Relaxed crystal structures

KSi3As3 (Pmn21), relaxed in r2SCAN+rVV10:
{"group": "Pmn2_1", "cell": {"a": 3.657, "b": 9.687, "c": 10.005}, "sites": [["K", "2a", 0, 0.6099, 0.077], ["Si", "2a", 0, 1.0073, -0.0204], ["Si", "2a", 0, 0.2473, 0.0024], ["Si", "2a", 0, 0.9062, 0.7671], ["As", "2a", 0, 0.2485, 0.2452], ["As", "2a", 0, 0.0866, 0.6025], ["As", "2a", 0, 0.6365, 0.4141]]}

CsSi3As3 (Pmn21), relaxed in r2SCAN+rVV10:
{"group": "Pmn2_1", "cell": {"a": 3.68, "b": 10.28, "c": 10.015}, "sites": [["Cs", "2a", 0, 0.6063, 0.065], ["Si", "2a", 0, 0.0039, 0.994], ["Si", "2a", 0, 0.2303, 0.0109], ["Si", "2a", 0, 0.9086, 0.7807], ["As", "2a", 0, 0.2366, 0.2542], ["As", "2a", 0, 0.0812, 0.6187], ["As", "2a", 0, 0.6659, 0.4187]]}

NaSi3As3 (Cmc21), relaxed in r2SCAN+rVV10:
{"group": "Cmc2_1", "cell": {"a": 3.645, "b": 18.078, "c": 10.009}, "sites": [["Na", "4a", 0, 0.4573, 0.64], ["Si", "4a", 0, 0.2557, 0.95], ["Si", "4a", 0, 0.3845, -0.0202], ["Si", "4a", 0, 0.2007, 0.7389], ["As", "4a", 0, 0.3814, 0.221], ["As", "4a", 0, 0.2952, 0.5711], ["As", "4a", 0, 0.0455, 0.4048]]}

KSi3As3 (Cmc21), relaxed in r2SCAN+rVV10:
{"group": "Cmc2_1", "cell": {"a": 3.663, "b": 19.539, "c": 9.987}, "sites": [["K", "4a", 0, 0.4591, 0.63], ["Si", "4a", 0, 0.2553, 0.9708], ["Si", "4a", 0, 0.3746, 0.9966], ["Si", "4a", 0, 0.2023, 0.7604], ["As", "4a", 0, 0.374, 0.2404], ["As", "4a", 0, 0.2902, 0.5936], ["As", "4a", 0, 0.064, 0.4161]]}

NaCuSi6As6 (P2/m), relaxed in r2SCAN:
{"group": "P2/m", "cell": {"a": 10.22, "b": 3.675, "c": 9.266, "beta": 99.08}, "sites": [["Cu", "1f", 0, 0.5, 0.5], ["Na", "1h", 0.5, 0.5, 0.5], ["Si", "2m", 0.1156, 0, 0.0298], ["Si", "2m", 0.2148, 0, 0.2766], ["Si", "2n", 0.412, 0.5, 0.0664], ["As", "2m", 0.4404, 0, 0.2296], ["As", "2n", 0.205, 0.5, 0.4321], ["As", "2n", 0.2011, 0.5, 0.9076]]}

RbSi3As3 (Pmn21), relaxed in r2SCAN+rVV10:
{"group": "Pmn2_1", "cell": {"a": 3.664, "b": 9.976, "c": 9.983}, "sites": [["Rb", "2a", 0, 0.6107, 0.072], ["Si", "2a", 0, 0.0067, 0.9914], ["Si", "2a", 0, 0.24, 0.0109], ["Si", "2a", 0, 0.9069, 0.7789], ["As", "2a", 0, 0.2433, 0.2549], ["As", "2a", 0, 0.083, 0.6153], ["As", "2a", 0, 0.6503, 0.42]]}

RbKSi6As6 (Pm), relaxed in r2SCAN+rVV10:
{"group": "Pm", "cell": {"a": 9.839, "b": 3.66, "c": 9.989, "beta": 91.76}, "sites": [["K", "1a", 0.61, 0, 0.0745], ["Rb", "1b", 0.3889, 0.5, 0.5818], ["Si", "1a", 0.0026, 0, 0.9896], ["Si", "1b", 0.988, 0.5, 0.4899], ["Si", "1a", 0.2397, 0, 0.019], ["Si", "1b", 0.7519, 0.5, 0.5026], ["Si", "1a", 0.9007, 0, 0.7745], ["Si", "1b", 0.0872, 0.5, 0.28], ["As", "1a", 0.2397, 0, 0.2622], ["As", "1b", 0.7485, 0.5, 0.7468], ["As", "1a", 0.0792, 0, 0.6164], ["As", "1b", 0.9098, 0.5, 0.1096], ["As", "1a", 0.6385, 0, 0.4104], ["As", "1b", 0.3521, 0.5, 0.9321]]}

RbKSi6As6 (Pmc21), relaxed in r2SCAN+rVV10:
{"group": "Pmc2_1", "cell": {"a": 3.678, "b": 19.323, "c": 10.036}, "sites": [["K", "2a", 0, 0.0537, 0.1905], ["Rb", "2a", 0, 0.4431, 0.7974], ["Si", "2a", 0, 0.2597, 0.1144], ["Si", "2a", 0, 0.23, 0.8899], ["Si", "2a", 0, 0.3764, 0.1756], ["Si", "2a", 0, 0.1135, 0.8273], ["Si", "2b", 0.5, 0.2812, 0.4099], ["Si", "2b", 0.5, 0.2087, 0.5947], ["As", "2a", 0, 0.3593, 0.4156], ["As", "2a", 0, 0.1309, 0.5876], ["As", "2b", 0.5, 0.4394, 0.1008], ["As", "2b", 0.5, 0.0491, 0.8997], ["As", "2b", 0.5, 0.2045, 0.2212], ["As", "2b", 0.5, 0.2852, 0.7835]]}

RbKSi6As6 (Cm), relaxed in r2SCAN+rVV10:
{"group": "Cm", "cell": {"a": 19.898, "b": 3.667, "c": 9.968, "beta": 88.75}, "sites": [["K", "2a", 0.4575, 0, 0.63], ["Rb", "2a", 0.5397, 0, 0.1273], ["Si", "2a", 0.2536, 0, 0.9791], ["Si", "2a", 0.744, 0, 0.4801], ["Si", "2a", 0.3707, 0, 0.9976], ["Si", "2a", 0.6266, 0, 0.5087], ["Si", "2a", 0.2014, 0, 0.7707], ["Si", "2a", 0.7964, 0, 0.2673], ["As", "2a", 0.3711, 0, 0.2424], ["As", "2a", 0.6263, 0, 0.7531], ["As", "2a", 0.2887, 0, 0.6014], ["As", "2a", 0.7099, 0, 0.1049], ["As", "2a", 0.0674, 0, 0.4281], ["As", "2a", 0.9299, 0, 0.9128]]}
